Relaxed surfaces of YKCs2F2H4 (I4/mmm)

Miller indices refer to the conventional cell with roughly a = 6.8 Å, c = 9.4 Å. A slab's termination, or an adsorbate's site, needn't be the most stable one. Unless it was free, the lattice is the bulk crystal's, which may come from another functional.

A (110) slab (12 Cs, 12 F, 24 H, 6 K and 6 Y atoms), relaxed in r2SCAN:
60
Lattice="9.4957 0 0 0 9.5647 0 0 0 30.7271" pbc="T T F"
H 4.748 0.515 8.39
H 0 4.267 8.39
Cs 2.374 2.391 8.567
Cs 7.122 2.391 8.567
Y 4.748 0.029 10.52
Y 0 4.754 10.52
F 2.587 0.19 10.558
F 6.908 0.19 10.558
H 4.748 2.26 10.594
H 0 2.522 10.594
F 2.161 4.593 10.558
F 7.335 4.593 10.558
K 4.748 4.943 10.671
K 0 9.404 10.671
H 0 6.876 10.866
H 4.748 7.471 10.866
H 4.748 0.204 12.693
H 0 4.579 12.693
Cs 2.374 2.391 12.971
Cs 7.122 2.391 12.971
Cs 2.374 7.174 13.016
Cs 7.122 7.174 13.016
H 4.748 4.793 13.195
H 0 9.554 13.195
H 4.748 6.956 15.325
H 0 7.391 15.325
Y 0 0 15.364
F 2.149 0 15.364
K 4.748 0 15.364
F 7.347 0 15.364
H 0 2.173 15.402
H 4.748 2.609 15.402
K 0 4.782 15.364
F 2.599 4.782 15.364
Y 4.748 4.782 15.364
F 6.897 4.782 15.364
H 0 0.011 17.532
H 4.748 4.772 17.532
Cs 2.374 2.391 17.711
Cs 7.122 2.391 17.711
Cs 2.374 7.174 17.756
Cs 7.122 7.174 17.756
H 0 4.986 18.034
H 4.748 9.361 18.034
H 4.748 2.093 19.861
H 0 2.689 19.861
K 0 0.161 20.056
K 4.748 4.622 20.056
H 0 7.043 20.133
H 4.748 7.304 20.133
Y 0 4.811 20.207
F 2.161 4.972 20.169
F 7.335 4.972 20.169
F 2.587 9.375 20.169
F 6.908 9.375 20.169
Y 4.748 9.536 20.207
Cs 2.374 7.174 22.16
Cs 7.122 7.174 22.16
H 0 5.298 22.337
H 4.748 9.05 22.337

A (110) slab (6 Cs, 6 F, 12 H, 3 K and 3 Y atoms), relaxed in r2SCAN with the first 10 atoms held:
30
Lattice="6.7389 0 0 -0.0488 6.7388 0 0 0 28.5521" pbc="T T F"
H 3.345 3.369 12.972
Cs 3.369 0 13.189
Cs -0.024 3.369 13.189
H 0 0 13.405
Y 0 0 15.58
F 1.514 1.525 15.58
H 5.195 1.532 15.58
K 3.345 3.369 15.58
H 1.495 5.206 15.58
F 5.176 5.214 15.58
H 0 0 8.083
Cs 3.369 0 8.52
Cs -0.024 3.369 8.52
H 3.345 3.369 8.597
K 0 0 10.749
F 1.832 1.846 10.797
H 4.886 1.84 10.81
Y 3.345 3.369 10.795
H 1.804 4.899 10.81
F 4.858 4.893 10.797
H 0 0 17.775
Cs 3.369 0 17.973
Cs -0.024 3.369 17.973
H 3.345 3.369 18.106
F 1.852 1.866 19.938
F 4.838 4.873 19.938
Y 3.345 3.369 20.167
K 0 0 20.506
H 4.813 1.912 20.693
H 1.877 4.827 20.693

A (100) slab (8 Cs, 8 F, 16 H, 4 K and 4 Y atoms), relaxed in r2SCAN:
40
Lattice="6.7633 0 0 0 9.4957 0 0 0 29.6008" pbc="T T F"
H 1.771 0 8.581
H 4.992 0 8.581
Y 0 0 9.737
K 0 4.748 9.748
Cs 3.382 2.087 9.913
F 0 2.174 9.897
F 0 7.322 9.897
Cs 3.382 7.408 9.913
H 1.439 0 11.441
H 5.325 0 11.441
H 1.907 4.748 11.402
H 4.856 4.748 11.402
Y 3.382 4.748 13.015
Cs 0 2.314 13.094
F 3.382 2.598 13.059
F 3.382 6.898 13.059
Cs 0 7.182 13.094
K 3.382 0 13.24
H 1.814 4.748 14.508
H 4.95 4.748 14.508
H 1.568 0 15.093
H 5.195 0 15.093
K 0 4.748 16.361
F 0 2.15 16.542
Cs 3.382 2.434 16.507
Cs 3.382 7.062 16.507
F 0 7.346 16.542
Y 0 0 16.586
H 1.475 0 18.199
H 5.289 0 18.199
H 1.943 4.748 18.16
H 4.82 4.748 18.16
F 3.382 2.574 19.703
Cs 0 2.66 19.688
Cs 0 6.835 19.688
F 3.382 6.921 19.703
K 3.382 0 19.852
Y 3.382 4.748 19.864
H 1.61 4.748 21.02
H 5.153 4.748 21.02

A (101) slab (12 Cs, 12 F, 24 H, 6 K and 6 Y atoms), relaxed in r2SCAN with the first 22 atoms held:
60
Lattice="6.7389 0 0 0.0488 11.7002 0 0 0 32.9065" pbc="T T F"
K 3.443 5.822 13.699
K 0.098 11.672 13.699
Cs 0.073 3.867 15.076
Cs 3.467 9.717 15.076
H 1.899 1.03 15.201
F 4.957 1.034 15.207
H 3.443 3.69 15.201
F 1.612 6.884 15.207
H 5.293 6.88 15.201
H 0.098 9.54 15.201
Y 3.443 1.912 16.453
Y 0.098 7.762 16.453
H 3.443 0.134 17.706
F 1.929 2.791 17.7
H 4.986 2.795 17.706
H 0.098 5.984 17.706
H 1.641 8.645 17.706
F 5.322 8.641 17.7
Cs 3.467 5.808 17.83
Cs 0.122 11.658 17.83
K 0.098 3.853 19.208
K 3.491 9.703 19.208
K 3.259 1.973 8.368
H 5.022 3.168 9.585
H 0.432 5.549 9.626
H 3.578 11.54 9.601
F 1.281 2.484 9.695
Cs 3.528 6.154 9.728
H 1.893 8.889 9.793
Cs 0.077 11.366 9.819
F 5.052 8.821 9.948
Y 6.733 3.816 10.814
Y 3.46 9.795 10.946
F 5.28 4.894 11.999
H 1.621 4.602 12.074
Cs 0.095 7.683 12.144
F 1.956 10.812 12.125
H 4.958 10.713 12.234
H 6.613 2.177 12.264
H 3.356 8.051 12.257
Cs 3.372 1.916 12.41
Cs 3.514 1.909 20.496
H 0.273 1.648 20.642
H 3.578 7.474 20.649
H 1.976 4.812 20.672
F 4.978 4.712 20.781
Cs 0.101 7.841 20.762
H 5.314 10.923 20.832
F 1.655 10.631 20.907
Y 3.474 5.73 21.961
Y 0.152 0.009 22.093
F 1.882 6.704 22.958
Cs 0.119 4.158 23.087
H 5.041 6.636 23.113
F 5.604 1.341 23.211
Cs 3.406 9.371 23.179
H 1.864 0.657 23.322
H 3.356 3.984 23.305
H 6.503 9.976 23.28
K 3.626 1.852 24.538

A (112) slab (8 Cs, 8 F, 16 H, 4 K and 4 Y atoms), relaxed in r2SCAN:
40
Lattice="6.7389 0 0 0 9.5647 0 0 0 29.5529" pbc="T T F"
H 5.096 0 8.467
F 1.774 0 8.564
Y 0.047 0 9.75
Cs 3.423 2.066 9.808
K 6.672 4.782 9.812
Cs 3.423 7.499 9.808
H 0.054 2.201 9.904
H 0.054 7.364 9.904
F 4.52 4.782 11.103
H 1.532 0 11.422
F 5.315 0 11.394
H 1.618 4.782 11.671
Y 3.381 4.782 12.937
H 3.491 2.612 13.048
H 3.491 6.953 13.048
Cs 0.083 2.243 13.15
Cs 0.083 7.321 13.15
K 3.466 0 13.241
H 5.088 4.782 14.304
F 2.04 4.782 14.618
F 1.501 0 14.935
H 5.191 0 15.249
K 0.074 4.782 16.312
Cs 3.458 2.539 16.403
Cs 3.458 7.026 16.403
H 0.049 2.17 16.505
H 0.049 7.394 16.505
Y 0.16 0 16.616
H 1.922 0 17.882
H 2.008 4.782 18.131
F 4.964 4.782 18.159
F 5.759 0 18.45
H 3.487 2.581 19.649
H 3.487 6.983 19.649
K 3.607 0 19.74
Cs 0.117 2.716 19.745
Cs 0.117 6.848 19.745
Y 3.493 4.782 19.803
F 1.767 4.782 20.989
H 5.183 4.782 21.085
